Relaxed structures from a DFT study of the aqueous cleavage of the Ge-O bond of Ge(OH)3-OGe(OH)3 (a cluster model of GeO2) by HBr; 3 further explicit waters, its parts already together

They can include metastable forms and fragments. Learned potentials proposed many of the starting structures.

The reactants' complex (1 Br, 2 Ge, 13 H and 10 O atoms, singlet), relaxed in B3LYP-D4 in a continuum of water:
26
pbc="F F F"
O 1.988 -0.26 -3.077
Ge 1.156 0.19 -1.581
O 1.604 1.852 -1.181
O 1.772 -0.921 -0.345
O -0.59 -0.008 -1.827
Ge -2.016 0.053 -0.775
O -1.593 -0.619 0.827
O -2.666 1.673 -0.558
O -3.338 -0.811 -1.566
Br -0.403 3.71 0.724
O -0.219 0.962 2.354
O 2.13 0.137 2.112
O -0.037 -2.8 0.439
H 1.816 0.359 -3.807
H 0.969 2.322 -0.591
H 1.141 -1.653 -0.122
H -1.074 -1.464 0.742
H -2.01 2.312 -0.189
H -3.1 -1.72 -1.814
H 2.113 -0.237 1.191
H -0.279 1.858 1.909
H -0.777 0.323 1.784
H 2.772 0.865 2.09
H 0.789 0.643 2.278
H -0.37 -3.429 -0.222
H 0.223 -3.338 1.204

The products' complex (1 Br, 2 Ge, 13 H and 10 O atoms, singlet), relaxed in B3LYP-D4 in a continuum of water:
26
pbc="F F F"
O -2.128 2.167 1.996
Ge -1.22 1.414 0.673
O -1.402 -0.332 0.977
O -1.89 1.903 -0.886
O 0.5 1.881 0.688
Ge 1.748 -1.509 -0.157
O 1.062 -1.41 1.482
O 1.677 0.062 -0.989
O 0.972 -2.741 -1.159
Br 3.945 -2.169 0.101
O -1.569 -1.725 -1.36
O 1.837 0.92 2.816
O -0.492 0.383 -2.691
H -1.93 3.112 2.098
H -1.565 -0.845 0.141
H -1.424 1.441 -1.629
H 0.128 -1.073 1.421
H 1.363 0.784 -0.381
H 0.015 -2.51 -1.284
H -2.368 -2.168 -1.683
H -1.351 -1.018 -2.014
H 0.957 1.631 1.54
H 1.394 0.974 3.677
H 1.666 0.006 2.496
H 0.38 0.267 -2.245
H -0.307 0.556 -3.626

An intermediate (1 Br, 2 Ge, 13 H and 10 O atoms, singlet), relaxed in B3LYP-D4 in a continuum of water:
26
pbc="F F F"
O -0.729 1.808 1.7
Ge -0.164 0.145 2.03
O 1.252 0.179 3.1
O -1.593 -0.543 2.812
O 0.201 -0.763 0.565
Ge 1.697 -0.724 -0.494
O 2.824 -0.352 0.856
O 1.086 0.646 -1.509
O 1.448 -2.402 -1.057
Br 3.899 -0.658 -2.124
O -1.983 -1.563 -0.843
O -1.459 0.638 -2.043
O -2.371 2.356 -0.407
H 0 2.449 1.662
H 2.045 0.017 2.542
H -1.531 -1.506 2.922
H 3.734 -0.224 0.542
H 1.701 0.847 -2.234
H 2.137 -2.645 -1.698
H -1.198 -1.442 -0.253
H -1.807 -2.369 -1.352
H -1.741 -0.273 -1.659
H -1.868 1.351 -1.411
H -0.454 0.676 -1.897
H -1.834 2.171 0.405
H -3.292 2.183 -0.156

An intermediate (1 Br, 2 Ge, 13 H and 10 O atoms, singlet), relaxed in B3LYP-D4 in a continuum of water:
26
pbc="F F F"
O -2.242 0.382 1.785
Ge -0.485 0.245 1.793
O 0.359 1.784 1.626
O -0.064 -0.552 3.305
O -0.05 -0.83 0.386
Ge 1.761 -1.264 -0.227
O 2.235 -0.849 1.455
O 1.562 0.023 -1.475
O 1.142 -2.899 -0.609
Br 4.124 -1.78 -0.937
O -1.916 -1.139 -1.303
O -2.602 1.426 -0.758
O 0.009 2.23 -1.037
H -2.539 0.812 0.945
H 0.281 2.11 0.692
H 0.861 -0.856 3.26
H 3.197 -0.816 1.575
H 2.353 0.119 -2.029
H 1.828 -3.445 -1.026
H -0.814 -0.998 -0.298
H -2.34 -0.249 -1.227
H -2.58 -1.773 -0.991
H -1.722 1.837 -0.941
H -3.271 2.022 -1.128
H 0.58 1.466 -1.3
H 0.331 2.996 -1.536

A reactant or product on its own (1 Br, 1 Ge, 3 H and 3 O atoms, singlet), relaxed in B3LYP-D4 in a continuum of water:
8
pbc="F F F"
O 0.394 1.079 -1.348
Ge 0.155 -0.033 0.007
O 0.82 -1.533 -0.641
O -1.542 -0.328 0.429
Br 1.325 0.691 1.885
H 0.075 1.98 -1.17
H 0.744 -2.284 -0.028
H -1.972 0.428 0.866
